Relaxed surfaces of NiPtO3 (R-3)

Miller indices refer to the conventional cell with roughly a = 5.2 Å, c = 13.7 Å. A slab's termination, or an adsorbate's site, needn't be the most stable one. Unless it was free, the lattice is the bulk crystal's, which may come from another functional.

A (0001) slab (8 Ni, 24 O and 8 Pt atoms), relaxed in r2SCAN:
40
Lattice="5.1521 0 0 -2.576 4.4618 0 0 0 31.8059" pbc="T T F"
Ni 0 2.975 7.537
O 3.526 0.058 7.928
O 0.863 1.379 7.928
O 3.339 3.025 7.928
Pt 2.576 1.487 8.967
Pt 0 0 9.109
O 1.735 0.121 10.18
O 4.18 1.443 10.18
O 1.813 2.899 10.18
Ni 0 2.975 10.992
Ni 2.576 1.487 11.693
O 0.769 1.605 12.49
O -1.57 2.993 12.49
O 0.801 4.325 12.49
Pt 0 0 13.483
Pt 0 2.975 13.757
O -0.765 1.37 14.753
O 1.771 3.115 14.753
O -1.007 4.439 14.753
Ni 2.576 1.487 15.564
Ni 0 0 16.242
O 3.341 0.117 17.053
O 1.007 1.51 17.053
O 3.381 2.835 17.053
Pt 0 2.975 18.049
Pt 2.576 1.487 18.323
O -0.801 1.624 19.316
O 1.57 2.956 19.316
O -0.769 4.344 19.316
Ni 0 0 20.113
Ni 0 2.975 20.814
O 3.548 0.045 21.626
O 0.841 1.367 21.626
O 3.339 3.05 21.626
Pt 2.576 1.487 22.697
Pt 0 0 22.839
O 1.713 0.108 23.878
O 4.202 1.429 23.878
O 1.813 2.925 23.878
Ni 0 2.975 24.268
